Relaxed structures: GaAs/AlAs on GaAs0.7P0.3(110)

Each layer is strained to the substrate's lattice, and an alloy is one quasirandom cell.

Bulk GaAs, strained in its (110) plane (GaAs), relaxed in r2SCAN+rVV10:
{"group": "Imm2", "cell": {"a": 3.95, "b": 4.022, "c": 5.586}, "sites": [["As", "2b", 0, 0.5, 0.2487], ["Ga", "2a", 0, 0, 0.0013]]}

Bulk AlAs, strained in its (110) plane (AlAs), relaxed in r2SCAN+rVV10:
{"group": "Imm2", "cell": {"a": 3.95, "b": 4.041, "c": 5.586}, "sites": [["Al", "2a", 0, 0, 0.0018], ["As", "2b", 0, 0.5, 0.2482]]}

A superlattice of the two layers (8 Al, 16 As and 8 Ga atoms), relaxed in r2SCAN:
32
Lattice="3.9499 0 0 0 5.586 0 0 0 32.2525" pbc="T T T"
Ga 0 0.009 1.002
As 1.975 4.181 0.997
As 0 1.394 3.011
Ga 1.975 2.806 3.012
Ga 0 0.014 5.023
As 1.975 4.188 5.023
As 0 1.396 7.035
Ga 1.975 2.808 7.036
Ga 0 0.016 9.048
As 1.975 4.189 9.049
As 0 1.396 11.061
Ga 1.975 2.809 11.062
Ga 0 0.016 13.074
As 1.975 4.189 13.075
As 0 1.39 15.091
Ga 1.975 2.805 15.086
Al 0 0.006 17.104
As 1.975 4.181 17.107
As 0 1.381 19.124
Al 1.975 2.797 19.122
Al 0 0.003 21.142
As 1.975 4.173 21.142
As 0 1.38 23.162
Al 1.975 2.796 23.161
Al 0 0.002 25.18
As 1.975 4.172 25.18
As 0 1.38 27.2
Al 1.975 2.795 27.199
Al 0 0.003 29.219
As 1.975 4.173 29.217
As 0 1.386 31.234
Al 1.975 2.797 31.237
